Relaxed structures: amorphous Si24Te76

A learned potential made each cell by melting and quenching, and DFT then relaxed it at 0 K.

A cell of the glass, with its volume free (Si24Te76), relaxed in r2SCAN+rVV10:
100
Lattice="15.4293 0 0 0 15.4293 0 0 0 15.4293" pbc="T T T"
Si 3.478 8.182 0.099
Te 1.65 9.892 0.254
Si 10.044 10.5 0.336
Si 5.345 5.567 0.957
Te 12.264 11.494 1.006
Te 2.628 2.822 1.324
Te 10.124 6.266 1.504
Te 7.187 0.32 1.554
Si 8.814 4.08 1.582
Te 2.429 13.649 1.655
Si 14.378 3.635 2.129
Te 1.081 4.959 2.23
Te 4.256 7.343 2.361
Te 8.851 9.511 2.36
Te 5.674 12.338 2.364
Te 14.553 1.201 2.528
Te 6.489 4.014 2.54
Si 1.207 10.135 2.766
Te 0.191 12.457 2.761
Te 9.72 14.56 2.996
Te 14.912 8.323 3.263
Te 10.081 2.823 3.36
Si 10.907 5.205 3.676
Si 3.956 13.613 3.716
Te 8.065 11.877 3.882
Te 13.374 4.965 4.077
Te 3.159 10.002 4.321
Te 7.47 7.3 4.39
Te 4.504 0.542 4.459
Te 1.003 0.973 4.767
Te 12.062 11.165 5.075
Te 7.986 15.086 5.141
Te 12.517 15.12 5.066
Te 10.068 6.855 5.448
Si 15.301 7.84 5.739
Te 2.891 12.538 5.709
Te 6.994 10.045 5.947
Te 1.45 5.834 5.96
Te 5.839 5.915 6.195
Te 14.385 1.014 6.646
Si 12.33 13.175 6.642
Te 3.15 0.024 6.8
Te 13.113 7.231 6.861
Te 8.442 3.847 7.105
Si 12.31 9.635 7.053
Te 0.725 9.775 7.086
Si 9.222 0.022 7.31
Te 10.611 2.134 7.359
Te 4.313 7.733 7.596
Te 6.433 12.359 7.585
Te 14.435 12.995 8.053
Te 10.071 9.449 8.21
Te 10.378 13.412 8.259
Si 1.177 5.214 8.397
Si 14.046 10.498 8.353
Te 7.127 0.261 8.801
Te 2.685 3.237 8.942
Te 14.514 3.854 8.937
Si 7.33 2.769 9.089
Te 5.249 4.376 9.302
Si 5.325 11.076 9.412
Te 6.082 8.673 9.553
Te 2.798 11.184 9.658
Te 11.453 6.25 10.145
Te 1.082 6.935 10.229
Si 11.273 8.791 10.322
Te 13.51 9.891 10.761
Te 13.38 15.099 10.863
Te 8.775 3.074 11.113
Si 15.059 5.038 11.128
Te 2.315 15.231 11.054
Te 8.334 5.793 11.189
Te 6.39 12.32 11.318
Si 2.646 12.777 11.598
Te 9.653 14.564 11.665
Te 9.448 9.641 11.844
Te 12.559 2.127 11.933
Te 5.654 5.619 12.138
Si 0.077 14.771 12.228
Te 12.98 5.805 12.409
Te 0.924 3.448 12.634
Te 0.433 12.292 12.67
Te 7.323 15.298 13.092
Te 4.443 12.245 13.304
Te 5.1 2.872 13.591
Si 14.318 2.436 13.74
Te 12.484 12.218 13.779
Si 10.386 13.609 13.873
Te 2.488 6.285 14.118
Te 10.401 8.513 14.185
Te 5.484 9.211 14.314
Te 15.213 0.24 14.579
Te 8.922 3.471 14.604
Te 6.864 6.738 14.649
Te 8.474 12.219 14.826
Si 8.582 0.982 15.007
Si 3.789 4.371 15.155
Te 4.826 0.56 15.266
Te 10.938 0.125 15.382
Te 13.023 3.859 15.413

A cell of the glass, with its volume free (Si24Te76), relaxed in r2SCAN+rVV10:
100
Lattice="15.3742 0 0 0 15.3742 0 0 0 15.3742" pbc="T T T"
Si 4.987 4.167 0.344
Te 13.112 7.729 0.548
Te 13.739 1.016 0.728
Si 1.107 13.763 1.014
Te 14.373 12.339 1.084
Te 1.823 9.161 1.298
Te 5.712 10.248 1.654
Te 9.957 10.178 1.727
Te 8.129 15.308 1.813
Te 9.616 5.774 1.859
Te 0.742 0.661 2.079
Te 14.996 4.624 2.511
Te 12.061 15.185 2.511
Te 4.341 1.386 2.643
Si 3.369 10.644 2.582
Te 2.966 13.149 2.605
Si 4.907 3.862 2.672
Si 13.523 6.63 2.789
Te 11.685 2.521 3.164
Te 3.292 5.677 3.331
Si 6.725 1.201 3.493
Te 11.353 11.629 3.616
Te 6.57 12.03 3.591
Te 7.106 3.671 3.948
Te 14.811 8.569 3.891
Te 11.395 5.962 4.044
Te 7.107 7.938 4.239
Te 14.954 11.912 4.884
Si 15.295 4.228 5.01
Te 3.438 9.891 4.996
Si 5.985 10.058 5.083
Te 9.104 13.865 5.087
Te 10.053 2.499 5.427
Si 2.233 4.882 5.505
Te 14.26 1.997 5.608
Te 6.683 15.182 5.603
Te 11.373 9.778 5.743
Te 2.714 1.012 6.155
Si 15.11 7.674 6.26
Te 13.671 5.617 6.438
Te 10.923 0.128 6.502
Te 1.108 13.464 6.569
Si 7.297 7.586 6.723
Si 13.377 11.045 6.686
Te 3.918 3.442 6.767
Te 2.024 6.946 6.996
Si 0.618 1.675 7.427
Te 9.33 6.22 7.36
Te 6.794 9.981 7.519
Te 3.262 12.195 7.843
Te 5.551 6.237 7.957
Te 7.387 2.508 8.087
Te 14.633 9.368 8.121
Te 9.959 11.572 8.06
Te 12.491 12.89 8.184
Si 7.612 4.942 8.724
Te 6.501 13.504 8.708
Te 14.828 0.046 8.986
Te 0.932 3.623 9.041
Te 11.422 9.144 9.375
Te 11.99 3.208 9.698
Si 14.356 2.34 10.013
Te 8.842 13.032 10.19
Te 3.326 0.332 10.259
Te 11.273 0.616 10.346
Te 2.683 13.006 10.429
Te 8.902 8.991 10.548
Si 5.74 15.089 10.548
Te 2.268 9.306 10.63
Te 7.449 1.549 10.736
Te 12.144 6.689 10.834
Te 8.049 5.007 11.221
Te 4.505 7.897 11.419
Si 9.761 6.819 11.568
Te 5.744 11.562 12.19
Te 3.407 4.041 12.302
Te 14.76 1.942 12.485
Si 12.474 0.875 12.57
Te 14.462 10.503 12.626
Si 6.068 14.048 12.634
Te 12.497 13.701 12.896
Si 1.335 9.364 12.978
Te 10.085 10.74 13.004
Si 3.405 6.406 13.151
Te 8.363 14.849 13.424
Te 0.978 6.957 13.663
Te 1.321 14.058 13.845
Te 9.26 7.027 14.048
Si 14.604 12.681 13.97
Te 7.525 10.617 14.063
Te 10.992 2.194 14.177
Te 12.704 4.416 14.375
Te 3.09 10.368 14.47
Te 4.719 14.999 14.542
Te 7.083 3.204 14.681
Te 2.811 3.176 14.838
Si 6.921 0.714 15.13
Te 5.064 6.616 15.063
Te 10.952 12.161 15.304
Si 11.192 6.141 15.355

A cell of the glass, with its volume free (Si24Te76), relaxed in r2SCAN+rVV10:
100
Lattice="15.254 0 0 0 15.254 0 0 0 15.254" pbc="T T T"
Te 5.158 4.014 0.003
Te 9.025 5.192 0.07
Te 3.926 11.796 0.3
Te 10.719 14.4 0.258
Si 1.42 12.124 0.498
Te 11.138 3.458 0.637
Si 13.25 4.9 0.751
Te 3.356 2.491 1.335
Te 3.86 7.221 1.26
Te 8.221 9.281 1.627
Te 13.56 10.783 1.564
Si 6.332 15.195 2.137
Te 8.725 0.868 2.281
Te 0.566 0.963 2.804
Te 10.611 12.347 2.762
Te 0.209 8.027 2.939
Te 0.704 11.911 2.878
Te 6.17 7.889 2.982
Si 5.02 1.669 3.12
Te 14.138 4.386 3.071
Si 2.566 7.332 3.444
Te 11.523 7.733 3.386
Te 6.677 12.986 3.375
Te 6.886 3.284 3.591
Te 3.359 12.881 3.662
Si 8.952 14.023 3.803
Te 2.585 4.924 4.261
Si 2.168 14.917 4.327
Te 12.004 0.672 4.623
Si 12.588 5.727 4.576
Te 12.522 11.824 4.731
Te 3.781 9.089 4.817
Te 5.235 5.224 4.906
Si 14.506 0.759 4.955
Si 12.523 9.33 5.164
Si 14.776 8.502 5.319
Te 3.883 1.239 5.358
Te 10.676 4.451 5.583
Te 8.86 9.647 5.735
Te 0.444 14.052 5.97
Te 9.077 14.826 6.189
Si 12.058 2.497 6.438
Te 14.608 2.756 6.51
Te 13.952 6.461 6.599
Te 1.45 9.489 6.646
Te 6.328 13.886 6.741
Te 11.092 8.714 7.19
Te 6.972 11.022 7.165
Te 7.495 3.595 7.399
Te 2.443 6.303 7.492
Te 5.67 7.159 8.128
Te 3.867 12.508 8.165
Te 3.378 3.811 8.343
Te 10.619 12.666 8.345
Te 12.991 14.202 8.286
Te 11.102 1.771 8.705
Si 5.701 4.675 8.785
Te 1.415 0.301 9.04
Te 6.419 0.184 9.129
Te 9.529 3.99 9.346
Te 14.922 8.69 9.631
Si 1.774 7.343 9.738
Te 8.065 7.553 9.752
Te 15.003 4.091 10.024
Si 4.651 13.896 10.06
Te 3.845 8.61 10.404
Te 11.436 10.953 10.364
Te 12.762 6.773 10.685
Si 13.536 14.025 10.804
Si 0.692 1.878 10.869
Te 7.035 10.205 10.856
Te 0.049 12.205 11.07
Si 2.801 14.979 11.08
Te 5.908 4.224 11.264
Te 9.529 14.439 11.377
Te 1.569 5.525 11.48
Si 7.512 6.061 11.817
Si 11.615 13.056 11.752
Te 13.875 0.959 12.028
Te 11.456 4.53 12.03
Te 5.694 12.62 12.068
Te 2.83 1.98 12.275
Si 1.766 13.402 12.498
Te 10.133 8.399 12.791
Si 9.573 5.89 12.944
Te 14.387 7.338 12.926
Te 2.859 9.381 12.9
Si 7.775 9.287 13.128
Si 3.449 11.798 13.071
Te 10.283 0.931 13.379
Te 6.303 7.305 13.67
Te 12.311 12.534 14.111
Te 7.094 2.031 14.475
Te 0.028 10.288 14.668
Te 0.936 14.378 14.67
Te 0.063 3.981 14.791
Te 7.663 11.098 14.875
Te 5.716 14.942 14.949
Te 1.302 6.481 15.036
Te 12.693 7.259 15.23

A cell of the glass, with its volume free (Si24Te76), relaxed in r2SCAN+rVV10:
100
Lattice="15.3597 0 0 0 15.3597 0 0 0 15.3597" pbc="T T T"
Si 10.349 13.024 0.088
Te 12.34 3.552 0.226
Te 2.235 7.079 0.256
Te 12.708 13.738 0.259
Te 14.922 10.291 0.944
Te 8.66 14.613 1.14
Si 11.101 5.458 1.267
Si 1.701 1.824 1.367
Te 10.495 10.92 1.515
Si 8.13 10.176 1.824
Te 3.99 13.844 1.758
Te 12.412 7.509 1.897
Si 0.788 8.325 1.872
Te 4.666 4.556 2.314
Te 14.792 6.198 2.364
Te 14.812 1.89 2.511
Te 8.002 7.717 2.557
Te 10.964 2.006 2.898
Si 3.43 2.419 2.945
Te 15.215 13.245 2.942
Te 9.627 4.436 3.042
Te 5.171 0.585 3.124
Te 2.377 12.386 3.581
Te 6.759 11.057 3.771
Te 1.692 9.101 4.097
Si 15.101 0.081 4.247
Te 5.856 5.083 4.789
Si 7.264 8.77 4.76
Te 0.925 6.555 5.135
Si 11.986 2.197 5.217
Te 2.369 2.932 5.176
Te 13.543 4.168 5.345
Te 7.952 2.266 5.396
Te 5.124 7.631 5.51
Te 11.065 7.889 5.603
Te 12.944 15.244 5.592
Te 1.758 0.333 5.767
Te 7.663 13.814 5.794
Te 10.887 12.085 5.88
Te 12.799 10.112 6.197
Si 8.919 8.776 6.53
Si 10.13 2.508 6.715
Te 15.264 12.284 6.906
Te 4.01 12.963 6.939
Si 7.528 0.557 7.185
Te 1.16 9.635 7.472
Te 5.396 10.619 7.503
Si 9.449 10.836 7.494
Te 10.172 4.868 7.569
Si 7.484 12.083 7.631
Si 12.706 4.749 7.662
Te 2.415 6.741 7.701
Te 5.221 1.117 8.068
Te 13.778 6.919 8.431
Te 7.634 7.713 8.489
Te 9.607 0.863 8.585
Te 0.547 3.287 8.824
Si 4.853 14.155 8.997
Si 0.564 5.792 9.197
Si 15.013 13.12 9.283
Te 13.199 2.982 9.362
Te 12.742 14.069 9.587
Te 10.603 10.475 9.715
Te 2.313 10.763 9.7
Te 7.256 13.462 9.807
Te 1.286 15.078 9.759
Te 4.192 3.927 10.007
Si 9.282 8.414 10.331
Te 4.8 7.783 10.768
Te 7.532 4.032 10.915
Te 10.764 6.425 10.906
Te 3.361 13.777 11.046
Te 0.014 11.383 11.065
Te 5.857 11.455 11.457
Si 3.596 5.719 11.577
Te 1.085 6.307 11.663
Te 9.952 3.347 12.135
Te 4.768 1.446 12.162
Te 9.56 0.648 12.457
Te 13.079 14.049 12.503
Te 8.187 8.585 12.622
Te 3.68 9.515 12.692
Te 13.58 1.369 12.783
Te 1.046 1.578 12.931
Te 9.823 12.529 12.947
Si 6.173 3.401 12.963
Si 7.803 11.012 13.102
Te 12.213 9.384 13.243
Si 11.42 6.95 13.295
Te 13.334 5.318 13.627
Te 4.695 5.264 13.83
Te 14.849 9.024 13.841
Te 5.814 14.767 13.877
Si 7.951 0.568 14.426
Te 1.243 3.542 14.918
Te 9.544 6.499 14.948
Te 7.414 2.928 15.127
Te 2.128 15.171 15.238
Te 4.378 8.867 15.334
Te 6.656 11.184 15.355

A cell of the glass, with its volume free (Si24Te76), relaxed in r2SCAN+rVV10:
100
Lattice="15.2678 0 0 0 15.2678 0 0 0 15.2678" pbc="T T T"
Te 8.261 12.41 0.103
Te 14.092 7.216 0.234
Te 4.314 7.701 0.274
Te 12.602 0.938 0.522
Te 6.496 4.426 0.607
Te 14.31 3.239 0.903
Si 14.194 14.227 0.904
Te 0.57 9.309 0.96
Si 6.432 8.688 1.229
Si 12.143 8.404 1.326
Te 6.112 11.127 1.529
Te 9.899 4.954 1.636
Si 9.987 7.465 1.564
Te 1.187 15.091 1.551
Te 9.568 1.372 1.684
Te 6.73 1.886 1.972
Te 3.02 2.919 2.146
Si 0.612 2.103 2.504
Te 13.087 12.641 2.552
Si 14.575 10.575 2.776
Te 4.456 14.416 3.169
Te 6.801 7.439 3.417
Te 7.183 14.196 3.509
Te 11.821 4.691 3.606
Te 0.862 5.999 3.573
Te 9.229 8.777 3.602
Te 3.258 10.298 3.594
Te 12.799 9.017 3.697
Te 3.516 6.556 4.136
Si 3.919 4.046 4.237
Si 0.946 10.923 4.436
Te 6.356 3.308 4.592
Si 3.668 12.551 4.661
Te 14.706 2.143 4.771
Te 1.311 13.299 5.176
Si 0.53 4.334 5.488
Te 10.263 5.75 5.649
Te 9.116 1.533 5.98
Te 12.543 14.284 6.091
Te 7.46 13.143 6.215
Te 2.733 3.468 6.393
Te 15.187 9.664 6.37
Si 4.981 12.983 6.58
Te 4.017 0.036 6.859
Si 10.016 3.668 7.015
Te 6.273 7.145 7.004
Te 14.389 5.444 7.311
Te 10.549 10.625 7.257
Si 11.039 0.61 7.359
Te 6.16 4.338 7.608
Si 11.756 12.769 7.962
Te 12.147 2.786 8.051
Te 3.831 9.543 8.06
Te 1.195 7.057 8.163
Te 12.251 8.656 8.168
Te 1.341 10.904 8.428
Si 4.927 11.776 8.594
Te 6.425 1.362 8.731
Si 8.517 4.304 8.696
Te 0.595 15.106 8.822
Te 0.268 2.507 9.218
Te 10.208 14.35 9.178
Si 3.105 15.008 9.21
Te 7.332 11.768 9.284
Te 2.931 5.332 9.475
Te 9.209 6.604 9.527
Te 13.614 12.19 9.577
Te 6.567 7.685 9.72
Si 12.523 10.018 10.27
Te 3.457 12.79 10.388
Te 4.15 1.659 10.47
Te 8.346 2.498 10.468
Te 12.161 5.624 11.011
Te 10.29 10.219 11.421
Te 7.338 13.915 11.475
Si 14.767 2.52 11.656
Te 5.827 5.528 11.741
Si 3.347 6.169 11.798
Te 12.705 1.062 11.984
Te 14.736 5.032 12.009
Te 2.583 8.549 12.009
Te 14.038 9.1 12.046
Te 0.158 14.343 12.016
Te 6.116 10.246 12.493
Te 1.432 1.404 12.918
Te 10.718 2.802 13.121
Si 11.737 8.997 13.114
Te 11.099 6.517 13.389
Si 6.566 12.543 13.471
Te 7.085 0.769 13.641
Te 2.402 4.762 13.731
Te 4.946 3.438 13.806
Si 4.093 9.535 13.811
Te 10.702 14.046 14.089
Te 14.481 12.761 14.188
Te 4.448 13.692 14.295
Si 9.486 0.918 14.4
Te 2.657 11.546 14.354
Te 8.334 7.956 14.945
Te 11.67 10.428 15.193

A cell of the glass, with its volume free (Si24Te76), relaxed in r2SCAN+rVV10:
100
Lattice="15.3351 0 0 0 15.3351 0 0 0 15.3351" pbc="T T T"
Te 9.571 3.13 0.067
Te 4.195 12.862 0.09
Si 2.67 10.906 0.235
Te 14.051 9.113 0.358
Te 10.466 10.52 0.661
Te 14.251 1.988 0.939
Si 11.088 14.849 1.043
Si 9.74 12.927 1.104
Te 3.65 5.03 1.158
Te 6.607 10.043 1.169
Te 5.228 1.204 1.253
Te 4.021 9.061 1.324
Te 0.703 7.507 1.43
Te 0.539 11.542 1.563
Te 9.231 1.055 1.929
Te 6.272 5.158 2.062
Te 12.48 5.368 2.23
Te 9.746 5.922 2.331
Te 13.073 14.907 2.59
Te 1.846 14.658 3.147
Si 4.165 0.279 3.34
Te 9.132 13.046 3.561
Te 0.279 3.942 3.936
Te 15.055 8.003 3.991
Te 5.428 13.538 4.1
Te 2.41 10.551 4.221
Te 11.805 12.759 4.167
Te 3.598 6.631 4.405
Si 13.152 4.407 4.455
Si 9.726 7.275 4.461
Te 7.318 8.092 4.597
Si 3.024 12.968 4.637
Te 4.043 2.361 4.775
Te 11.25 9.252 4.811
Te 11.684 2.36 4.885
Si 1.156 6.147 4.886
Te 7.808 2.825 5.682
Si 10.484 5.885 6.221
Si 10.092 3.581 6.467
Te 13.007 5.892 6.489
Te 7.592 10.136 6.526
Te 0.088 1.397 6.736
Si 1.914 10.674 6.699
Si 3.552 7.113 6.932
Te 14.405 14.098 6.925
Si 9.958 9.418 6.986
Te 2.848 1.409 7.086
Te 2.488 13.103 7.127
Te 14.833 10.218 7.299
Te 1.245 6.207 7.403
Te 5.561 5.729 7.566
Te 12.16 0.235 7.712
Te 6.046 13.641 7.666
Te 8.799 14.354 7.669
Te 3.777 9.427 7.892
Te 6.618 2.244 8.12
Te 9.627 7.175 8.225
Te 11.072 10.929 8.648
Te 10.691 3.076 8.89
Si 8.353 2.879 9.807
Te 4.719 14.668 9.845
Te 15.208 4.141 9.886
Te 12.289 7.079 9.968
Te 0.053 10.415 9.973
Te 0.103 1.334 10.066
Si 5.476 5.441 10.075
Si 9.222 14.463 10.15
Te 11.759 14.541 10.301
Si 11.284 9.341 10.637
Te 3.9 3.6 10.838
Te 7.962 12.368 10.821
Te 2.214 7.167 10.851
Te 15.287 13.158 10.86
Te 7.798 5.049 11.025
Te 4.935 7.699 11.145
Te 4.097 12.225 11.08
Te 8.24 1.076 11.537
Te 9.271 8.668 12.055
Si 14.456 4.649 12.204
Te 14.132 7.222 12.191
Te 12.422 10.886 12.288
Si 2.795 5.247 12.442
Te 4.172 0.475 12.837
Te 0.209 0.723 12.807
Te 12.336 3.457 12.804
Si 1.132 12.635 13.037
Te 1.948 10.21 13.214
Si 3.327 13.462 13.152
Si 8.257 11.912 13.268
Si 10.177 10.604 13.468
Te 6.628 9.99 13.733
Te 0.939 4.358 13.928
Te 11.506 15.17 13.914
Si 13.421 1.487 14.029
Te 4.344 6.415 14.078
Te 12.545 7.092 14.491
Te 7.119 4.176 14.872
Te 14.797 13.137 14.853
Te 7.928 13.803 14.874
Te 2.863 1.334 15.137
